Relaxed structures from a DFT study of Cr on Ru's site at the top of the slip by 1/3[-12-10] on (10-10) in Ru (P63/mmc)

They can include metastable forms and reference structures, such as a clean host or a free molecule. Learned potentials proposed many of the starting structures, and made any amorphous part.

A guest at one site (CrRu143, net moment 0.8 μB), relaxed in r2SCAN with the slip held:
144
Lattice="5.4086 -8.5252 0 5.4086 8.5252 0 0.2704 0 21.2724" pbc="T T T"
Ru 5.412 -5.328 0.71
Ru 2.704 -1.055 0.715
Ru 5.409 -1.066 0.712
Ru 8.113 -1.076 0.715
Cr 2.704 3.197 0.717
Ru 5.405 3.197 0.71
Ru 8.113 3.197 0.716
Ru 5.409 7.46 0.712
Ru 4.057 -3.196 1.497
Ru 6.768 -3.204 1.492
Ru 1.359 1.072 1.492
Ru 4.049 1.073 1.491
Ru 6.76 1.064 1.497
Ru 9.466 1.064 1.497
Ru 4.049 5.321 1.491
Ru 6.76 5.33 1.497
Ru 6.769 -5.328 3.043
Ru 1.354 -1.066 3.05
Ru 4.055 -1.067 3.05
Ru 6.762 -1.065 3.05
Ru 9.463 -1.065 3.05
Ru 4.048 3.197 3.043
Ru 4.056 -5.328 3.05
Ru 6.761 3.197 3.05
Ru 5.409 -7.459 3.832
Ru 2.704 -3.194 3.83
Ru 5.409 -3.198 3.832
Ru 8.113 -3.201 3.828
Ru 2.704 1.069 3.828
Ru 5.408 1.066 3.832
Ru 8.113 1.062 3.83
Ru 5.408 5.327 3.832
Ru 5.41 -5.328 5.403
Ru 2.704 -1.064 5.404
Ru 5.409 -1.066 5.405
Ru 8.113 -1.067 5.404
Ru 2.704 3.197 5.404
Ru 5.407 3.197 5.403
Ru 8.113 3.197 5.403
Ru 5.409 7.459 5.405
Ru 4.057 -3.196 6.201
Ru 6.76 -3.198 6.201
Ru 1.352 1.066 6.201
Ru 4.057 1.066 6.201
Ru 6.76 1.065 6.201
Ru 9.465 1.065 6.201
Ru 4.057 5.328 6.201
Ru 6.76 5.329 6.201
Ru 4.057 -5.328 7.671
Ru 6.762 -5.328 7.675
Ru 1.353 -1.065 7.674
Ru 4.056 -1.065 7.674
Ru 6.761 -1.066 7.674
Ru 9.464 -1.066 7.674
Ru 4.055 3.197 7.675
Ru 6.761 3.197 7.671
Ru 5.409 -7.46 8.563
Ru 2.704 -3.198 8.563
Ru 5.409 -3.197 8.563
Ru 8.113 -3.196 8.564
Ru 2.704 1.065 8.564
Ru 5.408 1.066 8.563
Ru 8.113 1.067 8.563
Ru 5.408 5.328 8.563
Ru 4.327 -5.328 10.231
Ru 7.03 -5.328 10.232
Ru 1.622 -1.065 10.232
Ru 4.327 -1.066 10.232
Ru 7.031 -1.066 10.232
Ru 9.736 -1.066 10.232
Ru 4.328 3.197 10.231
Ru 7.031 3.197 10.231
Ru 5.679 -7.459 11.121
Ru 2.975 -3.197 11.12
Ru 5.679 -3.197 11.121
Ru 8.383 -3.197 11.121
Ru 2.975 1.066 11.121
Ru 5.679 1.066 11.121
Ru 8.383 1.066 11.12
Ru 5.679 5.328 11.121
Ru 5.679 -5.328 12.595
Ru 2.975 -1.066 12.594
Ru 5.679 -1.066 12.595
Ru 8.383 -1.066 12.594
Ru 2.975 3.197 12.594
Ru 5.679 3.197 12.596
Ru 8.383 3.197 12.593
Ru 5.679 7.46 12.595
Ru 4.327 -3.197 13.391
Ru 7.032 -3.197 13.39
Ru 1.623 1.065 13.39
Ru 4.327 1.065 13.39
Ru 7.031 1.066 13.391
Ru 9.735 1.066 13.391
Ru 4.327 5.328 13.39
Ru 7.031 5.328 13.391
Ru 4.328 -5.328 14.966
Ru 7.032 -5.328 14.964
Ru 1.623 -1.066 14.964
Ru 4.327 -1.066 14.964
Ru 7.031 -1.065 14.964
Ru 9.735 -1.065 14.964
Ru 4.326 3.197 14.964
Ru 7.03 3.197 14.966
Ru 5.679 -7.459 15.747
Ru 2.975 -3.197 15.747
Ru 5.679 -3.197 15.747
Ru 8.383 -3.197 15.747
Ru 2.975 1.066 15.747
Ru 5.679 1.066 15.747
Ru 8.383 1.065 15.747
Ru 5.679 5.328 15.747
Ru 5.68 -5.328 17.303
Ru 2.975 -1.065 17.3
Ru 5.679 -1.066 17.3
Ru 8.383 -1.066 17.3
Ru 2.975 3.197 17.301
Ru 5.678 3.197 17.303
Ru 8.383 3.197 17.298
Ru 5.679 7.459 17.3
Ru 4.327 -3.198 18.081
Ru 7.032 -3.197 18.083
Ru 1.624 1.066 18.083
Ru 4.326 1.066 18.083
Ru 7.031 1.066 18.081
Ru 9.736 1.066 18.081
Ru 4.326 5.328 18.083
Ru 7.031 5.328 18.081
Ru 4.329 -5.328 19.648
Ru 1.621 -1.068 19.648
Ru 4.328 -1.068 19.648
Ru 7.03 -1.063 19.648
Ru 9.737 -1.063 19.648
Ru 7.029 3.197 19.648
Ru 7.03 -5.328 19.657
Ru 4.328 3.197 19.657
Ru 5.68 -7.46 20.424
Ru 2.975 -3.196 20.423
Ru 5.68 -3.197 20.424
Ru 8.383 -3.203 20.433
Ru 2.975 1.071 20.433
Ru 5.678 1.066 20.424
Ru 8.383 1.064 20.423
Ru 5.678 5.328 20.424

A guest at one site (CrRu143, net moment 1.3 μB), relaxed in r2SCAN with the slip held:
144
Lattice="5.4086 -8.5252 0 5.4086 8.5252 0 0.2704 0 21.2724" pbc="T T T"
Ru 5.408 -5.328 0.716
Ru 2.704 -1.066 0.714
Ru 5.409 -1.066 0.716
Ru 8.113 -1.065 0.716
Ru 2.704 3.197 0.714
Ru 5.409 3.197 0.716
Ru 8.113 3.196 0.716
Ru 5.408 7.459 0.716
Ru 4.056 -3.197 1.497
Ru 6.761 -3.197 1.497
Ru 1.351 1.066 1.495
Ru 4.057 1.066 1.496
Ru 6.76 1.066 1.498
Ru 9.466 1.066 1.5
Ru 4.056 5.328 1.497
Ru 6.761 5.328 1.497
Ru 4.057 -5.328 3.051
Ru 6.761 -5.329 3.05
Ru 1.352 -1.065 3.05
Ru 4.056 -1.066 3.05
Ru 6.76 -1.065 3.051
Ru 9.465 -1.066 3.051
Ru 4.056 3.197 3.05
Ru 6.76 3.197 3.051
Ru 5.41 -7.46 3.838
Ru 2.704 -3.195 3.833
Ru 5.409 -3.197 3.834
Ru 8.113 -3.198 3.833
Ru 2.703 1.066 3.834
Ru 5.408 1.066 3.839
Ru 8.113 1.066 3.835
Ru 5.409 5.328 3.834
Ru 5.41 -5.329 5.407
Ru 2.703 -1.06 5.408
Ru 5.409 -1.065 5.407
Ru 8.113 -1.07 5.408
Ru 2.703 3.191 5.408
Ru 5.409 3.197 5.407
Ru 8.113 3.202 5.408
Ru 5.41 7.461 5.407
Ru 4.056 -3.2 6.2
Ru 6.76 -3.195 6.198
Ru 1.358 1.066 6.207
Ru 4.053 1.066 6.186
Ru 6.759 1.066 6.207
Ru 9.464 1.066 6.202
Ru 4.056 5.331 6.2
Ru 6.76 5.326 6.198
Ru 4.057 -5.325 7.676
Ru 6.77 -5.319 7.676
Ru 1.361 -1.075 7.676
Ru 4.046 -1.065 7.676
Ru 6.761 -1.068 7.676
Ru 9.466 -1.069 7.676
Ru 4.046 3.197 7.676
Ru 6.761 3.2 7.676
Ru 5.398 -7.46 8.568
Ru 2.702 -3.196 8.566
Ru 5.411 -3.194 8.572
Ru 8.111 -3.198 8.566
Cr 2.711 1.066 8.579
Ru 5.409 1.066 8.573
Ru 8.116 1.066 8.563
Ru 5.411 5.325 8.572
Ru 4.328 -5.339 10.232
Ru 7.025 -5.313 10.221
Ru 1.617 -1.081 10.221
Ru 4.332 -1.064 10.227
Ru 7.031 -1.069 10.232
Ru 9.736 -1.055 10.232
Ru 4.332 3.196 10.227
Ru 7.031 3.2 10.232
Ru 5.688 -7.46 11.119
Ru 2.977 -3.198 11.122
Ru 5.674 -3.198 11.125
Ru 8.385 -3.196 11.122
Ru 2.972 1.066 11.101
Ru 5.682 1.066 11.122
Ru 8.379 1.066 11.124
Ru 5.674 5.329 11.125
Ru 5.678 -5.329 12.597
Ru 2.975 -1.067 12.586
Ru 5.68 -1.065 12.596
Ru 8.383 -1.065 12.593
Ru 2.975 3.198 12.586
Ru 5.68 3.197 12.596
Ru 8.383 3.197 12.593
Ru 5.678 7.461 12.597
Ru 4.325 -3.197 13.391
Ru 7.032 -3.197 13.39
Ru 1.623 1.066 13.387
Ru 4.327 1.066 13.387
Ru 7.032 1.066 13.392
Ru 9.735 1.066 13.387
Ru 4.325 5.328 13.391
Ru 7.032 5.329 13.39
Ru 4.327 -5.329 14.962
Ru 7.032 -5.328 14.962
Ru 1.624 -1.066 14.962
Ru 4.325 -1.066 14.962
Ru 7.031 -1.066 14.963
Ru 9.735 -1.065 14.962
Ru 4.325 3.197 14.962
Ru 7.031 3.197 14.963
Ru 5.681 -7.46 15.742
Ru 2.975 -3.197 15.746
Ru 5.679 -3.197 15.745
Ru 8.383 -3.197 15.746
Ru 2.975 1.066 15.745
Ru 5.677 1.066 15.741
Ru 8.383 1.066 15.746
Ru 5.679 5.328 15.745
Ru 5.679 -5.328 17.298
Ru 2.975 -1.066 17.299
Ru 5.679 -1.065 17.298
Ru 8.383 -1.065 17.3
Ru 2.975 3.197 17.299
Ru 5.679 3.197 17.298
Ru 8.383 3.197 17.3
Ru 5.679 7.46 17.298
Ru 4.327 -3.197 18.081
Ru 7.031 -3.197 18.081
Ru 1.622 1.066 18.08
Ru 4.327 1.066 18.081
Ru 7.032 1.066 18.081
Ru 9.735 1.066 18.082
Ru 4.327 5.329 18.081
Ru 7.031 5.328 18.081
Ru 4.327 -5.329 19.646
Ru 7.031 -5.328 19.646
Ru 1.623 -1.066 19.646
Ru 4.327 -1.066 19.646
Ru 7.031 -1.065 19.646
Ru 9.736 -1.065 19.646
Ru 4.327 3.197 19.646
Ru 7.031 3.197 19.646
Ru 5.68 -7.46 20.422
Ru 2.975 -3.197 20.421
Ru 5.679 -3.197 20.421
Ru 8.383 -3.197 20.421
Ru 2.975 1.066 20.421
Ru 5.678 1.066 20.422
Ru 8.383 1.066 20.42
Ru 5.679 5.328 20.421

A guest at one site (CrRu143, net moment 1.1 μB), relaxed in r2SCAN with the slip held:
144
Lattice="5.4086 -8.5252 0 5.4086 8.5252 0 0.2704 0 21.2724" pbc="T T T"
Ru 5.409 -5.328 0.715
Ru 2.705 -1.066 0.716
Ru 5.408 -1.065 0.716
Ru 8.113 -1.065 0.716
Ru 2.705 3.197 0.715
Ru 5.408 3.197 0.718
Ru 8.113 3.197 0.719
Ru 5.408 7.459 0.716
Ru 4.056 -3.197 1.499
Ru 6.761 -3.197 1.499
Ru 1.352 1.065 1.499
Ru 4.057 1.065 1.498
Ru 6.761 1.065 1.499
Ru 9.465 1.066 1.499
Ru 4.057 5.328 1.498
Ru 6.761 5.328 1.499
Ru 4.059 -5.328 3.054
Ru 6.761 -5.328 3.054
Ru 1.352 -1.066 3.053
Ru 4.056 -1.066 3.053
Ru 6.761 -1.065 3.053
Ru 9.465 -1.066 3.053
Ru 4.053 3.197 3.054
Ru 6.76 3.197 3.051
Ru 5.41 -7.46 3.834
Ru 2.705 -3.197 3.834
Ru 5.41 -3.196 3.834
Ru 8.111 -3.195 3.835
Ru 2.703 1.064 3.835
Ru 5.408 1.066 3.834
Ru 8.113 1.066 3.834
Ru 5.408 5.328 3.834
Ru 5.403 -5.328 5.407
Ru 2.705 -1.069 5.411
Ru 5.408 -1.063 5.408
Ru 8.113 -1.062 5.411
Ru 2.712 3.197 5.402
Ru 5.408 3.197 5.412
Ru 8.112 3.197 5.409
Ru 5.408 7.457 5.408
Ru 4.059 -3.199 6.205
Ru 6.761 -3.21 6.215
Ru 1.352 1.079 6.215
Ru 4.055 1.067 6.204
Ru 6.76 1.063 6.206
Ru 9.467 1.068 6.205
Ru 4.055 5.327 6.204
Ru 6.76 5.331 6.206
Ru 4.061 -5.328 7.672
Cr 6.761 -5.328 7.668
Ru 1.35 -1.056 7.679
Ru 4.063 -1.067 7.674
Ru 6.758 -1.075 7.679
Ru 9.472 -1.064 7.674
Ru 4.041 3.197 7.675
Ru 6.762 3.197 7.674
Ru 5.41 -7.442 8.567
Ru 2.704 -3.189 8.565
Ru 5.41 -3.214 8.567
Ru 8.116 -3.188 8.557
Ru 2.708 1.057 8.557
Ru 5.405 1.069 8.566
Ru 8.112 1.058 8.565
Ru 5.405 5.325 8.566
Ru 4.328 -5.328 10.226
Ru 7.023 -5.328 10.194
Ru 1.624 -1.069 10.232
Ru 4.326 -1.067 10.232
Ru 7.032 -1.063 10.232
Ru 9.735 -1.064 10.232
Ru 4.332 3.197 10.229
Ru 7.032 3.197 10.231
Ru 5.68 -7.458 11.119
Ru 2.975 -3.198 11.121
Ru 5.68 -3.198 11.119
Ru 8.382 -3.199 11.114
Ru 2.973 1.068 11.114
Ru 5.679 1.067 11.121
Ru 8.384 1.066 11.121
Ru 5.679 5.327 11.121
Ru 5.678 -5.328 12.593
Ru 2.975 -1.065 12.592
Ru 5.68 -1.066 12.592
Ru 8.383 -1.066 12.592
Ru 2.973 3.197 12.586
Ru 5.68 3.197 12.594
Ru 8.383 3.197 12.592
Ru 5.68 7.459 12.592
Ru 4.327 -3.196 13.388
Ru 7.032 -3.198 13.388
Ru 1.623 1.067 13.388
Ru 4.326 1.065 13.387
Ru 7.032 1.065 13.39
Ru 9.735 1.065 13.388
Ru 4.326 5.329 13.387
Ru 7.032 5.329 13.39
Ru 4.329 -5.328 14.96
Ru 7.031 -5.328 14.962
Ru 1.623 -1.066 14.963
Ru 4.327 -1.065 14.962
Ru 7.031 -1.066 14.963
Ru 9.736 -1.066 14.962
Ru 4.324 3.197 14.958
Ru 7.032 3.197 14.962
Ru 5.679 -7.46 15.744
Ru 2.975 -3.197 15.745
Ru 5.679 -3.197 15.744
Ru 8.383 -3.197 15.744
Ru 2.975 1.066 15.744
Ru 5.678 1.066 15.744
Ru 8.384 1.066 15.745
Ru 5.678 5.327 15.744
Ru 5.679 -5.328 17.298
Ru 2.975 -1.066 17.299
Ru 5.679 -1.065 17.299
Ru 8.383 -1.065 17.299
Ru 2.975 3.197 17.298
Ru 5.679 3.197 17.299
Ru 8.383 3.197 17.299
Ru 5.679 7.459 17.299
Ru 4.327 -3.197 18.081
Ru 7.031 -3.196 18.08
Ru 1.623 1.065 18.08
Ru 4.327 1.066 18.081
Ru 7.031 1.066 18.08
Ru 9.735 1.066 18.081
Ru 4.327 5.328 18.081
Ru 7.031 5.328 18.08
Ru 4.328 -5.328 19.648
Ru 7.031 -5.328 19.646
Ru 1.623 -1.066 19.646
Ru 4.327 -1.066 19.647
Ru 7.031 -1.065 19.646
Ru 9.735 -1.066 19.647
Ru 4.325 3.197 19.648
Ru 7.031 3.197 19.645
Ru 5.68 -7.46 20.421
Ru 2.975 -3.198 20.423
Ru 5.68 -3.196 20.421
Ru 8.383 -3.197 20.422
Ru 2.974 1.065 20.422
Ru 5.679 1.066 20.423
Ru 8.384 1.066 20.423
Ru 5.679 5.328 20.423

A guest at one site (CrRu143, net moment 0.8 μB), relaxed in r2SCAN with the slip held:
144
Lattice="5.4086 -8.5252 0 5.4086 8.5252 0 0.2704 0 21.2724" pbc="T T T"
Ru 5.408 -5.328 0.716
Ru 2.704 -1.066 0.716
Ru 5.408 -1.066 0.716
Ru 8.114 -1.066 0.716
Ru 2.704 3.197 0.716
Ru 5.408 3.197 0.716
Ru 8.114 3.197 0.716
Ru 5.408 7.46 0.716
Ru 4.056 -3.197 1.497
Ru 6.761 -3.198 1.499
Ru 1.352 1.066 1.499
Ru 4.055 1.066 1.501
Ru 6.761 1.066 1.5
Ru 9.466 1.066 1.501
Ru 4.056 5.328 1.497
Ru 6.761 5.33 1.499
Ru 4.057 -5.329 3.05
Ru 6.761 -5.332 3.053
Ru 1.352 -1.062 3.053
Ru 4.057 -1.065 3.051
Ru 6.761 -1.068 3.053
Ru 9.465 -1.065 3.05
Ru 4.057 3.196 3.051
Ru 6.761 3.199 3.053
Ru 5.415 -7.46 3.838
Ru 2.703 -3.197 3.833
Ru 5.41 -3.196 3.832
Ru 8.112 -3.197 3.833
Ru 2.698 1.066 3.838
Ru 5.408 1.066 3.834
Ru 8.113 1.066 3.833
Ru 5.41 5.328 3.832
Ru 5.415 -5.335 5.411
Ru 2.698 -1.059 5.412
Ru 5.409 -1.068 5.406
Ru 8.113 -1.068 5.405
Ru 2.698 3.191 5.412
Ru 5.409 3.199 5.406
Ru 8.113 3.199 5.405
Ru 5.415 7.466 5.411
Ru 4.056 -3.197 6.204
Ru 6.761 -3.208 6.204
Cr 1.353 1.066 6.217
Ru 4.053 1.066 6.206
Ru 6.761 1.066 6.203
Ru 9.469 1.066 6.205
Ru 4.056 5.328 6.204
Ru 6.761 5.339 6.204
Ru 4.059 -5.329 7.671
Ru 6.76 -5.344 7.665
Ru 4.054 -1.066 7.672
Ru 6.762 -1.068 7.673
Ru 9.467 -1.065 7.671
Ru 1.351 -1.05 7.665
Ru 4.054 3.197 7.672
Ru 6.762 3.199 7.673
Ru 5.414 -7.46 8.551
Ru 2.707 -3.203 8.562
Ru 5.406 -3.187 8.562
Ru 8.115 -3.191 8.562
Ru 2.697 1.066 8.556
Ru 5.41 1.066 8.566
Ru 8.113 1.066 8.564
Ru 5.406 5.318 8.562
Ru 4.324 -5.321 10.229
Ru 7.032 -5.342 10.228
Ru 1.624 -1.052 10.228
Ru 4.329 -1.07 10.232
Ru 7.03 -1.061 10.231
Ru 9.733 -1.072 10.229
Ru 4.329 3.201 10.232
Ru 7.03 3.193 10.231
Ru 5.675 -7.46 11.121
Ru 2.971 -3.196 11.119
Ru 5.682 -3.198 11.118
Ru 8.38 -3.198 11.119
Ru 2.98 1.066 11.119
Ru 5.676 1.066 11.122
Ru 8.386 1.066 11.12
Ru 5.682 5.329 11.118
Ru 5.678 -5.327 12.591
Ru 2.976 -1.067 12.593
Ru 5.679 -1.066 12.594
Ru 8.383 -1.066 12.594
Ru 2.976 3.198 12.593
Ru 5.679 3.198 12.594
Ru 8.383 3.197 12.594
Ru 5.678 7.459 12.591
Ru 4.327 -3.197 13.389
Ru 7.031 -3.197 13.39
Ru 1.622 1.066 13.383
Ru 4.327 1.066 13.392
Ru 7.031 1.066 13.389
Ru 9.735 1.066 13.391
Ru 4.327 5.329 13.389
Ru 7.031 5.329 13.39
Ru 4.327 -5.328 14.963
Ru 7.031 -5.329 14.962
Ru 1.622 -1.065 14.962
Ru 4.327 -1.066 14.962
Ru 7.031 -1.066 14.963
Ru 9.736 -1.066 14.963
Ru 4.327 3.197 14.962
Ru 7.031 3.197 14.963
Ru 5.679 -7.46 15.745
Ru 2.975 -3.197 15.745
Ru 5.679 -3.197 15.745
Ru 8.383 -3.197 15.745
Ru 2.974 1.066 15.745
Ru 5.679 1.066 15.746
Ru 8.383 1.066 15.745
Ru 5.679 5.328 15.745
Ru 5.679 -5.328 17.299
Ru 2.974 -1.066 17.299
Ru 5.679 -1.066 17.299
Ru 8.383 -1.066 17.299
Ru 2.974 3.197 17.299
Ru 5.679 3.197 17.299
Ru 8.383 3.197 17.299
Ru 5.679 7.459 17.299
Ru 4.327 -3.197 18.082
Ru 7.031 -3.197 18.08
Ru 1.622 1.066 18.08
Ru 4.327 1.066 18.082
Ru 7.031 1.066 18.081
Ru 9.736 1.066 18.082
Ru 4.327 5.328 18.082
Ru 7.031 5.328 18.08
Ru 4.327 -5.328 19.648
Ru 7.031 -5.328 19.647
Ru 1.623 -1.066 19.647
Ru 4.327 -1.066 19.648
Ru 7.031 -1.065 19.647
Ru 9.736 -1.066 19.648
Ru 4.327 3.197 19.648
Ru 7.031 3.196 19.647
Ru 5.679 -7.46 20.421
Ru 2.975 -3.197 20.422
Ru 5.679 -3.197 20.422
Ru 8.383 -3.197 20.422
Ru 2.975 1.066 20.422
Ru 5.678 1.066 20.424
Ru 8.384 1.066 20.424
Ru 5.679 5.328 20.422

A guest at one site (CrRu143, net moment 0.9 μB), relaxed in r2SCAN with the slip held:
144
Lattice="5.4086 -8.5252 0 5.4086 8.5252 0 0.2704 0 21.2724" pbc="T T T"
Ru 5.415 -5.328 0.711
Ru 2.703 -1.066 0.715
Ru 5.41 -1.065 0.714
Ru 8.112 -1.065 0.715
Ru 2.698 3.197 0.711
Ru 5.409 3.197 0.715
Ru 8.113 3.197 0.714
Ru 5.41 7.459 0.714
Ru 4.057 -3.198 1.495
Ru 6.761 -3.201 1.492
Ru 1.352 1.069 1.492
Ru 4.056 1.066 1.495
Ru 6.761 1.062 1.494
Ru 9.465 1.067 1.495
Ru 4.056 5.328 1.495
Ru 6.761 5.332 1.494
Ru 4.058 -5.328 3.047
Ru 6.761 -5.328 3.048
Ru 1.352 -1.064 3.049
Ru 4.056 -1.066 3.05
Ru 6.761 -1.068 3.049
Ru 9.465 -1.066 3.05
Ru 4.055 3.197 3.047
Ru 6.761 3.197 3.049
Ru 5.408 -7.459 3.832
Ru 2.704 -3.197 3.831
Ru 5.408 -3.197 3.832
Ru 8.113 -3.197 3.832
Ru 2.705 1.066 3.832
Ru 5.408 1.065 3.831
Ru 8.113 1.065 3.831
Ru 5.408 5.329 3.831
Ru 5.408 -5.328 5.406
Ru 2.705 -1.066 5.405
Ru 5.408 -1.066 5.405
Ru 8.113 -1.066 5.405
Ru 2.705 3.197 5.406
Ru 5.408 3.197 5.403
Ru 8.114 3.197 5.403
Ru 5.408 7.46 5.405
Ru 4.057 -3.196 6.201
Ru 6.761 -3.197 6.201
Ru 1.352 1.065 6.201
Ru 4.056 1.065 6.201
Ru 6.761 1.066 6.2
Ru 9.465 1.065 6.201
Ru 4.056 5.329 6.201
Ru 6.761 5.328 6.2
Ru 4.056 -5.328 7.675
Ru 6.761 -5.328 7.675
Ru 1.352 -1.065 7.675
Ru 4.056 -1.065 7.675
Ru 6.761 -1.066 7.675
Ru 9.465 -1.066 7.675
Ru 4.057 3.197 7.674
Ru 6.761 3.197 7.675
Ru 5.409 -7.459 8.564
Ru 2.705 -3.197 8.564
Ru 5.409 -3.197 8.564
Ru 8.112 -3.197 8.564
Ru 2.704 1.066 8.564
Ru 5.409 1.066 8.565
Ru 8.113 1.066 8.564
Ru 5.409 5.328 8.565
Ru 4.327 -5.328 10.232
Ru 7.031 -5.328 10.232
Ru 1.622 -1.067 10.231
Ru 4.327 -1.066 10.232
Ru 7.031 -1.065 10.231
Ru 9.735 -1.065 10.232
Ru 4.327 3.197 10.232
Ru 7.031 3.197 10.231
Ru 5.679 -7.46 11.121
Ru 2.975 -3.198 11.122
Ru 5.679 -3.197 11.121
Ru 8.383 -3.196 11.121
Ru 2.974 1.065 11.121
Ru 5.679 1.066 11.122
Ru 8.383 1.066 11.122
Ru 5.679 5.328 11.122
Ru 5.68 -5.328 12.595
Ru 2.975 -1.066 12.595
Ru 5.679 -1.065 12.596
Ru 8.384 -1.065 12.595
Ru 2.974 3.197 12.595
Ru 5.678 3.197 12.598
Ru 8.384 3.197 12.598
Ru 5.679 7.459 12.596
Ru 4.327 -3.197 13.391
Ru 7.031 -3.197 13.392
Ru 1.623 1.065 13.392
Ru 4.327 1.066 13.391
Ru 7.031 1.065 13.391
Ru 9.735 1.066 13.391
Ru 4.327 5.328 13.391
Ru 7.031 5.329 13.391
Ru 4.328 -5.328 14.966
Ru 7.031 -5.328 14.965
Ru 1.623 -1.066 14.965
Ru 4.327 -1.066 14.964
Ru 7.031 -1.066 14.965
Ru 9.735 -1.066 14.964
Ru 4.325 3.197 14.966
Ru 7.031 3.197 14.963
Ru 5.68 -7.459 15.748
Ru 2.975 -3.198 15.746
Ru 5.68 -3.197 15.748
Ru 8.382 -3.197 15.748
Ru 2.974 1.066 15.748
Ru 5.679 1.066 15.746
Ru 8.384 1.066 15.746
Ru 5.679 5.328 15.746
Ru 5.678 -5.328 17.31
Ru 2.976 -1.068 17.301
Ru 5.677 -1.063 17.301
Ru 8.385 -1.063 17.301
Ru 2.976 3.197 17.31
Ru 5.677 3.197 17.3
Ru 8.385 3.197 17.301
Ru 5.677 7.457 17.301
Ru 4.327 -3.197 18.083
Ru 7.031 -3.203 18.091
Ru 1.623 1.071 18.091
Ru 4.326 1.066 18.083
Ru 7.031 1.064 18.082
Ru 9.736 1.066 18.083
Ru 4.326 5.328 18.083
Ru 7.031 5.33 18.082
Ru 4.33 -5.328 19.641
Cr 7.031 -5.328 19.643
Ru 1.623 -1.054 19.646
Ru 4.327 -1.066 19.643
Ru 7.031 -1.077 19.646
Ru 9.735 -1.066 19.643
Ru 4.324 3.197 19.641
Ru 7.031 3.197 19.647
Ru 5.686 -7.452 20.417
Ru 2.975 -3.195 20.421
Ru 5.686 -3.205 20.417
Ru 8.376 -3.205 20.417
Ru 2.967 1.074 20.417
Ru 5.679 1.064 20.421
Ru 8.383 1.064 20.421
Ru 5.679 5.33 20.421
